Relaxed structures: Im-3m Li(100) on P63/mmc Tc(0001)

5 cells of Li(100) on 9 of Tc(0001), with [01-1] along [1-100]; the film is strained by +0.1% and −3.6% in the plane and +3.6% along its normal. The learned potential PET-MAD placed the film on the substrate, for up to three pairs of terminations. DFT then relaxed up to 6 Å on each side of the interface, with the rest of the substrate held and the rest of the film rigid, and the same atoms of each slab alone.

The interface (Li35Tc54), relaxed in r2SCAN+rVV10:
89
Lattice="0 4.7343 0 -12.2999 -2.3671 0 0 0 38.4" pbc="T T F"
Tc -12.295 -0.786 7.686
Tc -9.562 -0.786 7.686
Tc -6.828 -0.786 7.686
Tc -4.095 -0.786 7.686
Tc -10.928 1.581 7.686
Tc -8.195 1.581 7.686
Tc -5.462 1.581 7.686
Tc -2.728 1.581 7.686
Tc -1.361 3.948 7.686
Tc -10.928 -1.572 9.784
Tc -8.194 -1.572 9.784
Tc -12.294 0.795 9.784
Tc -9.561 0.795 9.784
Tc -6.828 0.795 9.784
Tc -4.094 0.795 9.784
Tc -1.361 0.795 9.784
Tc -5.461 3.162 9.784
Tc -2.728 3.162 9.784
Tc -9.566 -0.791 11.992
Tc -6.832 -0.791 11.992
Tc -10.932 1.576 11.992
Tc -8.199 1.576 11.992
Tc -5.466 1.576 11.992
Tc -2.732 1.576 11.992
Tc 0.001 1.576 11.992
Tc -4.099 3.943 11.992
Tc -1.366 3.943 11.992
Tc -10.931 -1.575 14.092
Tc -8.198 -1.574 14.094
Tc -12.298 0.793 14.098
Tc -9.566 0.79 14.093
Tc -6.83 0.794 14.094
Tc -4.095 0.789 14.096
Tc -1.363 0.794 14.099
Tc -5.461 3.159 14.096
Tc -2.731 3.158 14.097
Tc -12.292 -0.785 16.393
Tc -9.565 -0.785 16.397
Tc -6.825 -0.786 16.381
Tc -4.092 -0.784 16.407
Tc -10.928 1.588 16.398
Tc -8.197 1.583 16.385
Tc -5.454 1.584 16.396
Tc -2.731 1.584 16.405
Tc -1.367 3.948 16.392
Tc -12.294 0.783 18.444
Tc -6.822 0.777 18.432
Tc -1.361 0.783 18.447
Tc -8.2 3.13 18.433
Tc -10.908 -1.571 18.478
Tc -9.585 0.82 18.456
Tc -4.08 0.806 18.484
Tc -5.455 3.145 18.453
Tc -2.745 3.161 18.478
Li -8.291 -0.045 20.548
Li -5.464 -0.033 20.692
Li -6.857 2.327 20.747
Li -1.363 2.337 20.705
Li -0.003 4.704 20.707
Li -10.985 -0.03 20.811
Li -2.688 -0.028 20.83
Li -4.139 2.337 21.017
Li -9.516 2.328 21.109
Li -7.171 -0.022 22.873
Li -9.776 -0.043 23.463
Li -4.087 -0.036 23.49
Li -11.864 2.332 23.485
Li -1.739 2.332 23.489
Li -6.283 2.342 23.672
Li -11.583 -0.036 25.612
Li -6.663 -0.036 25.612
Li -1.743 -0.036 25.612
Li -9.123 2.332 25.612
Li -4.203 2.332 25.612
Li -9.126 -0.033 27.358
Li -4.206 -0.033 27.358
Li -11.586 2.334 27.358
Li -6.666 2.334 27.358
Li -1.746 2.334 27.358
Li -11.588 -0.029 29.112
Li -6.667 -0.029 29.112
Li -1.748 -0.029 29.112
Li -9.127 2.338 29.112
Li -4.208 2.338 29.112
Li -9.131 -0.027 31.019
Li -4.211 -0.027 31.019
Li -11.591 2.34 31.019
Li -6.671 2.34 31.019
Li -1.751 2.34 31.019

The strained slab of Im-3m Li(100) alone (Li35), relaxed in r2SCAN+rVV10:
35
Lattice="0 4.7343 0 -12.2999 -2.3671 0 0 0 24" pbc="T T F"
Li -9.257 -0.036 6.436
Li -11.732 2.331 6.435
Li -1.891 2.331 6.436
Li -4.346 -0.036 6.453
Li -6.789 2.331 6.458
Li -11.724 -0.035 8.325
Li -6.807 -0.036 8.341
Li -1.88 -0.036 8.334
Li -9.271 2.331 8.327
Li -4.325 2.332 8.342
Li -9.266 -0.034 10.138
Li -4.342 -0.034 10.142
Li -11.72 2.333 10.14
Li -6.801 2.333 10.133
Li -1.873 2.331 10.144
Li -11.72 -0.032 11.98
Li -6.8 -0.032 11.98
Li -1.88 -0.032 11.98
Li -9.26 2.335 11.98
Li -4.34 2.335 11.98
Li -9.262 -0.03 13.725
Li -4.342 -0.029 13.725
Li -11.722 2.338 13.725
Li -6.802 2.338 13.725
Li -1.882 2.338 13.725
Li -11.724 -0.025 15.479
Li -6.804 -0.025 15.479
Li -1.884 -0.025 15.479
Li -9.264 2.342 15.479
Li -4.344 2.342 15.479
Li -9.268 -0.023 17.386
Li -4.348 -0.023 17.386
Li -11.727 2.344 17.386
Li -6.807 2.344 17.386
Li -1.887 2.344 17.386
